Relaxed structures from a DFT study of B at the coincidence interface of Mo(110) with β-Si3N4(0001)

They can include metastable forms and reference structures, such as a clean host or a free molecule. Learned potentials proposed many of the starting structures, and made any amorphous part.

A periodic cell (BMo90N64Si48), relaxed in r2SCAN with the first 43 atoms held:
203
Lattice="0 7.7175 0 -13.6428 0 0 -1.589 -1.1952 25.0863" pbc="T T T"
Mo -8.42 0.877 0.298
Mo -11.044 1.123 0.42
Mo -5.679 1.087 0.377
Mo -12.134 3.573 0.398
Mo -6.43 3.648 0.365
Mo -1.152 3.65 0.389
Mo -9.145 3.692 0.401
Mo -12.894 6.326 0.419
Mo -1.97 6.362 0.403
Mo -0.095 1.065 0.539
Mo -3.803 3.901 0.468
Mo -4.747 6.328 0.488
Mo -2.956 1.171 0.599
Mo -10.226 6.048 0.669
Mo -7.429 6.262 0.733
N -11.529 1.501 22.033
N -2.222 1.028 22.066
N -6.637 1.457 22.091
Si -14.833 2.458 22.116
N -9.056 4.964 22.099
N -4.761 5.199 22.065
N -13.46 5.405 22.12
Si -10.848 -0.092 22.189
Si -8.401 1.648 22.213
Si -4.013 3.615 22.18
N -2.261 3.849 22.215
Si -1.586 5.47 22.223
Si -7.99 6.339 22.232
N -9.079 0.025 22.329
N -4.514 -0.034 23.431
Si -12.052 2.371 23.426
N -13.751 2.521 23.428
Si -2.784 0.249 23.51
Si -5.623 1.343 23.496
Si -12.49 5.491 23.542
Si -5.175 6.053 23.508
N -11.491 -0.788 23.635
N -8.998 2.539 23.582
N -4.45 2.666 23.573
N -11.335 4.028 23.596
Si -9.538 4.213 23.588
N -6.906 6.341 23.62
N -2.11 6.243 23.74
Mo -10.143 2.355 2.572
Mo -7.402 2.4 2.595
Mo -1.961 2.444 2.646
Mo -13.799 4.974 2.593
Mo -11.97 7.515 2.636
Mo -6.492 -0.106 2.712
Mo -12.889 2.389 2.687
Mo -4.694 2.438 2.663
Mo -11.068 4.904 2.676
Mo -8.303 4.923 2.737
Mo -5.586 4.966 2.715
Mo -2.872 5.009 2.666
Mo -9.239 7.546 2.676
Mo -1.059 7.535 2.66
Mo -3.8 7.552 2.671
Mo -13.775 1.114 4.869
Mo -11.044 1.099 4.885
Mo -8.335 1.11 4.875
Mo -5.591 1.119 4.87
Mo -2.858 1.115 4.885
Mo -11.96 3.661 4.877
Mo -9.232 3.66 4.879
Mo -6.5 3.674 4.894
Mo -3.758 3.691 4.887
Mo -1.034 3.696 4.877
Mo -12.86 6.249 4.869
Mo -10.146 6.251 4.889
Mo -7.417 6.256 4.905
Mo -4.691 6.254 4.894
Mo -1.945 6.26 4.883
Mo -11.951 -0.176 7.106
Mo -9.218 -0.174 7.105
Mo -6.495 -0.17 7.121
Mo -3.749 -0.163 7.093
Mo -1.019 -0.176 7.095
Mo -12.853 2.402 7.1
Mo -10.125 2.392 7.1
Mo -7.395 2.405 7.1
Mo -4.674 2.407 7.091
Mo -1.932 2.404 7.099
Mo -13.755 4.965 7.11
Mo -11.039 4.961 7.109
Mo -8.32 4.972 7.107
Mo -5.574 4.977 7.113
Mo -2.837 4.981 7.104
Mo -11.035 1.134 9.313
Mo -8.291 1.114 9.325
Mo -5.581 1.05 9.297
Mo -2.827 1.118 9.284
Mo -13.775 1.176 9.339
Mo -9.204 3.678 9.329
Mo -6.5 3.687 9.293
Mo -3.734 3.677 9.309
Mo -1.011 3.707 9.332
Mo -10.123 6.231 9.342
Mo -7.388 6.245 9.345
Mo -4.673 6.233 9.316
Mo -12.833 6.262 9.31
Mo -1.922 6.289 9.321
Mo -11.912 3.669 9.364
Mo -4.697 2.444 11.345
Mo -9.144 -0.161 11.407
Mo -11.987 -0.12 11.45
Mo -0.994 -0.173 11.519
Mo -7.362 2.384 11.481
Mo -13.531 4.977 11.505
Mo -5.617 4.967 11.496
Mo -2.728 4.97 11.477
Mo -3.692 -0.065 11.558
Mo -10.154 2.343 11.582
Mo -12.865 2.381 11.573
Mo -8.307 4.848 11.562
Mo -10.936 5.034 11.574
Mo -6.386 -0.111 11.658
Mo -2.025 2.289 11.687
B -4.27 6.076 12.779
N -2.378 0.689 13.115
N -11.555 1.434 13.335
N -2.391 3.731 13.324
Si -1.423 6.072 13.431
N -6.778 1.32 13.473
Si -4.125 3.547 13.51
N -9.108 4.981 13.536
Si -10.901 -0.28 13.569
Si -8.514 1.609 13.586
Si -14.338 3.373 13.582
Si -8.026 6.355 13.603
N -9.174 -0.023 13.671
N -13.684 5.025 13.769
N -4.79 5.183 13.756
Si -2.879 0.251 14.796
Si -12.063 2.246 14.841
N -11.38 3.872 14.835
N -4.637 0.013 14.888
Si -5.713 1.404 14.875
Si -9.626 4.086 14.911
N -13.808 2.486 14.966
N -8.922 2.49 15.02
N -4.621 2.77 14.985
Si -12.462 5.236 14.998
N -2.078 6.423 14.975
N -11.471 6.676 15.015
Si -5.349 6.137 15.069
N -7.073 6.307 15.056
N -2.338 1.077 16.28
N -11.62 1.419 16.328
Si -1.25 2.456 16.326
N -2.299 3.882 16.284
Si -10.894 -0.177 16.423
N -9.141 0.015 16.427
N -6.656 1.448 16.375
Si -8.409 1.624 16.433
Si -4.065 3.66 16.38
N -9.151 4.912 16.395
N -13.455 5.312 16.434
Si -1.578 5.493 16.367
N -4.823 5.256 16.452
Si -8.098 6.316 16.457
Si -2.83 0.214 17.747
N -4.591 0.012 17.791
Si -5.636 1.431 17.796
Si -12.137 2.279 17.76
N -13.905 2.416 17.775
N -4.557 2.826 17.826
N -11.418 3.889 17.8
Si -9.654 4.074 17.833
N -2.071 6.335 17.814
N -8.89 2.485 17.864
Si -12.46 5.309 17.854
Si -5.312 6.122 17.863
N -7.08 6.297 17.877
N -11.398 6.718 17.867
N -2.296 1.031 19.204
N -11.621 1.448 19.206
N -6.618 1.469 19.246
Si -1.242 2.447 19.219
N -2.285 3.869 19.242
Si -10.863 -0.143 19.291
N -9.105 0.033 19.334
Si -8.381 1.641 19.301
Si -4.041 3.665 19.266
N -9.126 4.919 19.267
N -4.813 5.253 19.269
N -13.45 5.35 19.285
Si -1.579 5.484 19.274
Si -8.063 6.327 19.32
Si -12.111 2.323 20.625
N -13.875 2.45 20.639
N -11.371 -0.96 20.746
N -4.569 0.004 20.691
Si -2.806 0.192 20.651
Si -5.613 1.427 20.67
N -8.873 2.488 20.738
N -4.523 2.806 20.701
N -11.394 3.933 20.718
Si -9.619 4.089 20.713
Si -12.438 5.355 20.705
Si -5.288 6.11 20.693
N -7.046 6.317 20.741
N -2.082 6.306 20.733

A periodic cell (BMo90N64Si48), relaxed in r2SCAN with the first 43 atoms held:
203
Lattice="0 7.7175 0 -13.6428 0 0 -1.589 -1.1952 25.0863" pbc="T T T"
Mo -8.42 0.877 0.298
Mo -11.044 1.123 0.42
Mo -5.679 1.087 0.377
Mo -12.134 3.573 0.398
Mo -6.43 3.648 0.365
Mo -1.152 3.65 0.389
Mo -9.145 3.692 0.401
Mo -12.894 6.326 0.419
Mo -1.97 6.362 0.403
Mo -0.095 1.065 0.539
Mo -3.803 3.901 0.468
Mo -4.747 6.328 0.488
Mo -2.956 1.171 0.599
Mo -10.226 6.048 0.669
Mo -7.429 6.262 0.733
N -11.529 1.501 22.033
N -2.222 1.028 22.066
N -6.637 1.457 22.091
Si -14.833 2.458 22.116
N -9.056 4.964 22.099
N -4.761 5.199 22.065
N -13.46 5.405 22.12
Si -10.848 -0.092 22.189
Si -8.401 1.648 22.213
Si -4.013 3.615 22.18
N -2.261 3.849 22.215
Si -1.586 5.47 22.223
Si -7.99 6.339 22.232
N -9.079 0.025 22.329
N -4.514 -0.034 23.431
Si -12.052 2.371 23.426
N -13.751 2.521 23.428
Si -2.784 0.249 23.51
Si -5.623 1.343 23.496
Si -12.49 5.491 23.542
Si -5.175 6.053 23.508
N -11.491 -0.788 23.635
N -8.998 2.539 23.582
N -4.45 2.666 23.573
N -11.335 4.028 23.596
Si -9.538 4.213 23.588
N -6.906 6.341 23.62
N -2.11 6.243 23.74
Mo -10.166 2.36 2.567
Mo -7.42 2.402 2.591
Mo -0.183 4.976 2.591
Mo -11.994 7.517 2.633
Mo -6.509 -0.102 2.709
Mo -12.919 2.394 2.688
Mo -4.712 2.44 2.665
Mo -1.984 2.446 2.651
Mo -11.096 4.91 2.672
Mo -8.323 4.926 2.733
Mo -5.603 4.969 2.711
Mo -2.893 5.013 2.668
Mo -1.083 7.538 2.662
Mo -9.259 7.552 2.668
Mo -3.82 7.557 2.67
Mo -13.825 1.12 4.87
Mo -11.098 1.104 4.871
Mo -8.377 1.116 4.86
Mo -5.621 1.128 4.87
Mo -2.898 1.123 4.891
Mo -12.018 3.671 4.87
Mo -9.278 3.67 4.862
Mo -6.531 3.68 4.887
Mo -3.795 3.7 4.895
Mo -1.09 3.704 4.893
Mo -12.917 6.256 4.872
Mo -10.197 6.256 4.874
Mo -7.452 6.263 4.894
Mo -4.723 6.26 4.895
Mo -1.991 6.271 4.892
Mo -12.03 -0.173 7.095
Mo -9.292 -0.168 7.072
Mo -6.542 -0.167 7.098
Mo -3.808 -0.163 7.125
Mo -1.105 -0.163 7.119
Mo -12.931 2.404 7.101
Mo -10.205 2.404 7.065
Mo -7.456 2.418 7.073
Mo -4.712 2.415 7.092
Mo -2 2.406 7.114
Mo -13.837 4.974 7.127
Mo -11.121 4.972 7.086
Mo -8.385 4.981 7.072
Mo -5.622 4.992 7.114
Mo -2.908 4.995 7.138
Mo -8.413 1.105 9.226
Mo -9.309 3.711 9.248
Mo -6.542 3.745 9.232
Mo -11.125 1.135 9.302
Mo -5.674 1.085 9.263
Mo -13.864 1.156 9.346
Mo -12.003 3.663 9.346
Mo -3.786 3.736 9.326
Mo -10.211 6.232 9.311
Mo -12.925 6.262 9.31
Mo -7.47 6.265 9.3
Mo -2.938 1.1 9.363
Mo -1.114 3.703 9.364
Mo -4.749 6.262 9.401
Mo -2.026 6.276 9.414
Mo -7.685 2.477 11.273
Mo -4.806 2.462 11.32
Mo -9.218 -0.135 11.358
Mo -1.082 -0.188 11.543
Mo -12.053 -0.148 11.466
Mo -8.411 4.901 11.543
Mo -13.643 4.959 11.473
Mo -11.051 5.023 11.536
Mo -6.505 -0.099 11.551
Mo -12.967 2.342 11.564
Mo -10.32 2.374 11.565
Mo -5.717 5.089 11.61
Mo -3.807 -0.064 11.684
Mo -2.076 2.287 11.704
Mo -2.945 4.959 11.681
B -6.166 1.921 12.761
N -2.397 0.644 13.119
N -11.533 1.417 13.337
N -2.4 3.585 13.38
Si -8.386 1.616 13.546
Si -4.157 3.385 13.529
N -9.084 4.991 13.534
N -4.721 5.054 13.514
Si -1.327 6.069 13.455
Si -10.86 -0.285 13.55
N -9.121 -0.01 13.616
Si -14.331 3.322 13.599
Si -7.974 6.342 13.579
N -6.683 1.139 13.819
N -13.652 4.959 13.774
Si -2.791 0.201 14.815
Si -12.018 2.217 14.844
N -11.327 3.84 14.829
N -4.517 -0.107 14.85
Si -9.57 4.062 14.899
Si -5.224 5.997 14.882
N -13.762 2.442 14.974
N -8.832 2.476 14.997
Si -12.41 5.201 14.99
N -6.977 6.225 15.004
N -1.978 6.398 14.995
N -11.42 6.65 14.998
Si -5.566 1.244 15.12
N -4.552 2.664 15.066
N -2.28 1.046 16.289
N -11.559 1.392 16.329
Si -1.193 2.424 16.336
N -2.236 3.849 16.307
Si -10.831 -0.211 16.409
N -9.07 -0.025 16.387
Si -8.356 1.592 16.427
Si -3.996 3.619 16.407
N -9.097 4.886 16.381
N -4.756 5.207 16.377
N -13.394 5.28 16.433
Si -1.511 5.457 16.381
Si -8.014 6.271 16.414
N -6.6 1.372 16.495
N -4.537 -0.014 17.781
Si -2.777 0.186 17.753
Si -12.085 2.255 17.76
N -13.855 2.39 17.784
N -11.369 3.866 17.797
Si -9.606 4.053 17.82
Si -5.26 6.085 17.799
N -2.022 6.31 17.815
Si -5.582 1.405 17.884
N -8.848 2.46 17.853
N -4.508 2.803 17.861
Si -12.408 5.288 17.855
N -7.026 6.256 17.853
N -11.347 6.698 17.861
N -2.261 1.015 19.204
N -11.585 1.432 19.213
Si -14.85 2.432 19.221
N -4.777 5.246 19.246
Si -10.828 -0.16 19.289
N -9.068 0.014 19.318
N -6.591 1.454 19.289
Si -8.355 1.625 19.303
Si -4.005 3.661 19.283
N -2.248 3.855 19.253
N -9.091 4.901 19.256
N -13.414 5.338 19.28
Si -1.542 5.469 19.28
Si -8.023 6.306 19.297
Si -2.788 0.184 20.65
Si -12.093 2.317 20.623
N -13.857 2.442 20.646
N -11.352 -0.967 20.746
N -4.55 -0.002 20.689
Si -5.592 1.421 20.699
N -8.864 2.479 20.731
N -4.506 2.801 20.711
N -11.377 3.929 20.715
Si -9.602 4.085 20.706
Si -12.421 5.349 20.71
Si -5.273 6.102 20.675
N -7.031 6.306 20.735
N -2.064 6.3 20.728

A periodic cell (BMo90N64Si48), relaxed in r2SCAN with the first 43 atoms held:
203
Lattice="0 7.7175 0 -13.6428 0 0 -1.589 -1.1952 25.0863" pbc="T T T"
Mo -8.42 0.877 0.298
Mo -11.044 1.123 0.42
Mo -5.679 1.087 0.377
Mo -12.134 3.573 0.398
Mo -6.43 3.648 0.365
Mo -1.152 3.65 0.389
Mo -9.145 3.692 0.401
Mo -12.894 6.326 0.419
Mo -1.97 6.362 0.403
Mo -0.095 1.065 0.539
Mo -3.803 3.901 0.468
Mo -4.747 6.328 0.488
Mo -2.956 1.171 0.599
Mo -10.226 6.048 0.669
Mo -7.429 6.262 0.733
N -11.529 1.501 22.033
N -2.222 1.028 22.066
N -6.637 1.457 22.091
Si -14.833 2.458 22.116
N -9.056 4.964 22.099
N -4.761 5.199 22.065
N -13.46 5.405 22.12
Si -10.848 -0.092 22.189
Si -8.401 1.648 22.213
Si -4.013 3.615 22.18
N -2.261 3.849 22.215
Si -1.586 5.47 22.223
Si -7.99 6.339 22.232
N -9.079 0.025 22.329
N -4.514 -0.034 23.431
Si -12.052 2.371 23.426
N -13.751 2.521 23.428
Si -2.784 0.249 23.51
Si -5.623 1.343 23.496
Si -12.49 5.491 23.542
Si -5.175 6.053 23.508
N -11.491 -0.788 23.635
N -8.998 2.539 23.582
N -4.45 2.666 23.573
N -11.335 4.028 23.596
Si -9.538 4.213 23.588
N -6.906 6.341 23.62
N -2.11 6.243 23.74
Mo -10.156 2.362 2.571
Mo -7.41 2.403 2.594
Mo -0.172 4.979 2.598
Mo -11.985 7.519 2.636
Mo -6.5 -0.103 2.712
Mo -12.907 2.396 2.689
Mo -4.702 2.442 2.669
Mo -1.972 2.448 2.652
Mo -11.084 4.911 2.676
Mo -8.314 4.927 2.739
Mo -5.593 4.97 2.714
Mo -2.885 5.015 2.671
Mo -1.075 7.541 2.664
Mo -9.25 7.553 2.672
Mo -3.81 7.559 2.674
Mo -13.808 1.121 4.881
Mo -11.078 1.11 4.878
Mo -8.355 1.12 4.867
Mo -5.603 1.13 4.875
Mo -2.882 1.125 4.901
Mo -11.996 3.671 4.879
Mo -9.256 3.669 4.87
Mo -6.51 3.683 4.896
Mo -3.775 3.701 4.897
Mo -1.073 3.706 4.892
Mo -12.901 6.255 4.87
Mo -10.178 6.26 4.884
Mo -7.43 6.266 4.897
Mo -4.703 6.263 4.904
Mo -1.974 6.272 4.899
Mo -11.998 -0.158 7.102
Mo -9.249 -0.157 7.078
Mo -6.511 -0.152 7.116
Mo -3.78 -0.153 7.128
Mo -1.073 -0.157 7.124
Mo -12.908 2.419 7.105
Mo -10.169 2.401 7.083
Mo -7.416 2.416 7.091
Mo -4.688 2.421 7.11
Mo -1.98 2.421 7.13
Mo -13.806 4.981 7.134
Mo -11.087 4.978 7.092
Mo -8.346 4.984 7.077
Mo -5.586 4.989 7.118
Mo -2.879 4.999 7.146
Mo -11.095 1.105 9.269
Mo -8.345 1.142 9.314
Mo -5.626 1.09 9.298
Mo -9.244 3.692 9.253
Mo -6.527 3.714 9.271
Mo -12.893 6.26 9.317
Mo -10.181 6.258 9.295
Mo -7.41 6.292 9.271
Mo -2.901 1.112 9.361
Mo -13.835 1.171 9.356
Mo -11.948 3.669 9.362
Mo -3.784 3.724 9.381
Mo -1.078 3.715 9.381
Mo -4.712 6.269 9.422
Mo -1.996 6.286 9.412
Mo -8.234 5.03 11.33
Mo -9.211 -0.136 11.398
Mo -4.777 2.446 11.357
Mo -1.051 -0.174 11.542
Mo -12.022 -0.133 11.459
Mo -7.413 2.459 11.495
Mo -13.611 4.975 11.485
Mo -10.978 5.02 11.525
Mo -6.498 -0.067 11.65
Mo -12.909 2.368 11.575
Mo -10.26 2.356 11.596
Mo -5.629 5.092 11.634
Mo -3.813 -0.024 11.747
Mo -2.073 2.285 11.713
Mo -2.861 5.002 11.664
B -9.134 3.714 12.716
N -2.362 0.678 13.131
N -11.575 1.387 13.357
N -2.373 3.637 13.359
N -6.815 1.33 13.477
Si -4.121 3.51 13.499
N -4.655 5.182 13.509
Si -1.34 6.104 13.467
Si -7.941 6.326 13.538
Si -10.913 -0.329 13.566
Si -8.546 1.562 13.606
Si -14.319 3.346 13.591
N -9.079 4.865 13.615
N -9.17 -0.095 13.667
N -13.667 4.99 13.793
N -4.605 0.012 14.724
Si -2.844 0.253 14.802
Si -5.711 1.394 14.847
Si -12.066 2.195 14.861
N -11.385 3.824 14.894
Si -5.242 6.089 14.866
N -13.8 2.45 14.974
N -4.628 2.766 14.98
Si -9.657 4.017 15.034
Si -12.452 5.197 15.022
N -7.008 6.235 14.999
N -2.032 6.438 14.998
N -11.447 6.626 15.027
N -8.948 2.42 15.067
N -2.335 1.081 16.285
N -11.607 1.37 16.343
Si -1.237 2.45 16.332
N -2.281 3.875 16.285
N -4.767 5.275 16.349
Si -10.863 -0.222 16.429
N -9.102 -0.043 16.419
N -6.632 1.41 16.363
Si -4.048 3.663 16.359
N -9.118 4.878 16.431
Si -1.558 5.484 16.38
Si -8.035 6.271 16.422
Si -8.386 1.567 16.455
N -13.44 5.287 16.455
N -4.567 0.009 17.745
Si -2.811 0.208 17.747
Si -5.614 1.425 17.783
Si -12.121 2.248 17.767
N -13.89 2.401 17.779
N -4.554 2.837 17.809
N -11.395 3.859 17.816
Si -5.277 6.112 17.79
N -2.052 6.332 17.821
N -8.872 2.45 17.874
Si -9.631 4.042 17.866
Si -12.44 5.283 17.869
N -7.044 6.266 17.853
N -11.37 6.685 17.879
N -2.29 1.029 19.203
N -11.609 1.425 19.215
N -6.599 1.455 19.237
Si -1.232 2.442 19.22
N -2.274 3.864 19.239
N -4.791 5.26 19.23
Si -10.843 -0.164 19.297
N -9.083 0.011 19.33
Si -8.361 1.618 19.311
Si -4.033 3.667 19.255
N -9.1 4.9 19.276
N -13.437 5.337 19.292
Si -1.567 5.478 19.279
Si -8.035 6.308 19.305
Si -12.105 2.315 20.625
N -13.869 2.446 20.64
N -4.56 0.001 20.679
Si -2.799 0.19 20.65
Si -5.604 1.424 20.669
N -8.866 2.478 20.736
N -4.522 2.81 20.693
N -11.385 3.926 20.719
Si -9.609 4.081 20.72
Si -12.43 5.347 20.713
Si -5.277 6.103 20.672
N -7.034 6.308 20.735
N -2.075 6.304 20.732
N -11.36 -0.971 20.752

A periodic cell (BMo89N64Si48), relaxed in r2SCAN with the first 43 atoms held:
202
Lattice="0 7.7175 0 -13.6428 0 0 -1.589 -1.1952 25.0863" pbc="T T T"
Mo -8.42 0.877 0.298
Mo -11.044 1.123 0.42
Mo -5.679 1.087 0.377
Mo -12.134 3.573 0.398
Mo -6.43 3.648 0.365
Mo -1.152 3.65 0.389
Mo -9.145 3.692 0.401
Mo -12.894 6.326 0.419
Mo -1.97 6.362 0.403
Mo -0.095 1.065 0.539
Mo -3.803 3.901 0.468
Mo -4.747 6.328 0.488
Mo -2.956 1.171 0.599
Mo -10.226 6.048 0.669
Mo -7.429 6.262 0.733
N -11.529 1.501 22.033
N -2.222 1.028 22.066
N -6.637 1.457 22.091
Si -14.833 2.458 22.116
N -9.056 4.964 22.099
N -4.761 5.199 22.065
N -13.46 5.405 22.12
Si -10.848 -0.092 22.189
Si -8.401 1.648 22.213
Si -4.013 3.615 22.18
N -2.261 3.849 22.215
Si -1.586 5.47 22.223
Si -7.99 6.339 22.232
N -9.079 0.025 22.329
N -4.514 -0.034 23.431
Si -12.052 2.371 23.426
N -13.751 2.521 23.428
Si -2.784 0.249 23.51
Si -5.623 1.343 23.496
Si -12.49 5.491 23.542
Si -5.175 6.053 23.508
N -11.491 -0.788 23.635
N -8.998 2.539 23.582
N -4.45 2.666 23.573
N -11.335 4.028 23.596
Si -9.538 4.213 23.588
N -6.906 6.341 23.62
N -2.11 6.243 23.74
Mo -10.145 2.362 2.587
Mo -7.402 2.41 2.612
Mo -13.804 4.982 2.609
Mo -11.973 7.523 2.65
Mo -6.495 -0.1 2.729
Mo -12.895 2.4 2.707
Mo -4.698 2.447 2.686
Mo -1.967 2.453 2.663
Mo -11.069 4.916 2.695
Mo -5.589 4.976 2.734
Mo -2.879 5.02 2.684
Mo -1.064 7.546 2.679
Mo -9.241 7.555 2.69
Mo -3.805 7.566 2.685
Mo -8.305 4.933 2.756
Mo -13.79 1.133 4.899
Mo -11.053 1.114 4.912
Mo -8.335 1.126 4.906
Mo -5.594 1.139 4.908
Mo -2.871 1.136 4.918
Mo -11.974 3.679 4.907
Mo -9.232 3.677 4.913
Mo -6.5 3.69 4.932
Mo -3.767 3.714 4.924
Mo -1.057 3.715 4.917
Mo -12.876 6.264 4.899
Mo -10.152 6.263 4.917
Mo -7.42 6.273 4.938
Mo -4.698 6.272 4.936
Mo -1.961 6.284 4.918
Mo -11.967 -0.154 7.135
Mo -9.219 -0.146 7.14
Mo -1.057 -0.142 7.149
Mo -12.877 2.425 7.141
Mo -10.134 2.415 7.13
Mo -1.961 2.438 7.146
Mo -11.055 4.984 7.139
Mo -6.493 -0.135 7.162
Mo -3.771 -0.135 7.162
Mo -7.382 2.427 7.158
Mo -4.667 2.434 7.153
Mo -13.784 4.993 7.16
Mo -8.306 4.986 7.16
Mo -5.572 5.012 7.17
Mo -2.864 5.014 7.155
Mo -11.055 1.158 9.343
Mo -12.865 6.282 9.347
Mo -2.892 1.111 9.383
Mo -13.821 1.187 9.367
Mo -8.288 1.163 9.358
Mo -11.934 3.684 9.399
Mo -9.209 3.705 9.359
Mo -6.439 3.698 9.4
Mo -3.75 3.719 9.442
Mo -1.069 3.737 9.409
Mo -10.141 6.253 9.374
Mo -7.385 6.294 9.372
Mo -4.704 6.283 9.412
Mo -1.976 6.288 9.416
Mo -5.544 1.147 9.484
Mo -9.159 -0.118 11.412
B -4.711 2.912 11.403
Mo -12.02 -0.106 11.476
Mo -7.275 2.461 11.541
Mo -13.58 4.99 11.514
Mo -1.064 -0.135 11.565
Mo -12.898 2.386 11.574
Mo -10.168 2.359 11.603
Mo -8.289 4.849 11.558
Mo -10.948 5.07 11.622
Mo -5.648 5.108 11.606
Mo -6.471 -0.065 11.653
Mo -3.778 -0.101 11.691
Mo -2.196 2.267 11.655
Mo -2.901 5.063 11.674
N -2.437 0.69 13.109
N -11.574 1.399 13.326
N -2.442 3.618 13.276
N -6.804 1.328 13.441
Si -4.188 3.469 13.392
Si -14.369 3.32 13.534
N -9.208 4.979 13.507
N -4.701 5.128 13.493
Si -1.346 6.125 13.468
Si -10.911 -0.323 13.571
Si -8.549 1.6 13.561
Si -8.062 6.312 13.575
N -9.184 -0.042 13.666
N -13.716 4.976 13.789
N -4.641 -0.028 14.709
Si -2.888 0.246 14.788
Si -5.736 1.355 14.829
Si -12.087 2.206 14.828
N -11.401 3.83 14.838
Si -5.286 6.053 14.84
N -13.833 2.438 14.933
N -4.642 2.722 14.889
Si -9.653 4.06 14.898
N -8.929 2.473 15.006
Si -12.476 5.192 15.004
N -7.045 6.239 14.975
N -2.062 6.44 14.988
N -11.484 6.638 15.018
N -2.304 3.866 16.242
N -2.367 1.076 16.268
N -11.625 1.388 16.318
N -6.653 1.406 16.338
Si -1.256 2.441 16.305
Si -4.07 3.637 16.299
N -4.808 5.241 16.32
Si -10.889 -0.209 16.415
N -9.128 -0.02 16.395
Si -8.411 1.596 16.41
N -9.148 4.889 16.369
N -13.462 5.282 16.442
Si -1.581 5.476 16.363
Si -8.07 6.28 16.403
N -4.588 -0.009 17.724
Si -2.831 0.199 17.735
Si -12.136 2.258 17.748
Si -5.633 1.413 17.762
N -13.908 2.397 17.756
N -8.882 2.464 17.844
N -4.565 2.822 17.768
N -11.412 3.869 17.791
Si -9.646 4.056 17.815
Si -5.303 6.094 17.767
N -7.068 6.266 17.831
N -2.071 6.321 17.809
Si -12.457 5.289 17.855
N -11.391 6.697 17.866
N -2.302 1.021 19.192
N -11.619 1.434 19.201
N -6.608 1.456 19.223
Si -1.242 2.436 19.206
Si -4.046 3.656 19.227
N -2.285 3.858 19.221
N -9.116 4.903 19.249
N -4.811 5.248 19.212
Si -10.855 -0.157 19.286
N -9.094 0.018 19.315
Si -8.373 1.627 19.288
N -13.448 5.339 19.285
Si -1.578 5.473 19.271
Si -8.049 6.31 19.291
Si -2.805 0.187 20.646
Si -12.109 2.317 20.619
N -13.876 2.444 20.632
N -11.366 -0.965 20.745
N -4.567 -0.004 20.67
Si -5.611 1.423 20.659
N -8.866 2.48 20.727
N -4.526 2.809 20.682
N -11.389 3.928 20.712
Si -9.611 4.085 20.705
Si -12.435 5.35 20.706
Si -5.284 6.096 20.662
N -7.044 6.305 20.724
N -2.081 6.3 20.728
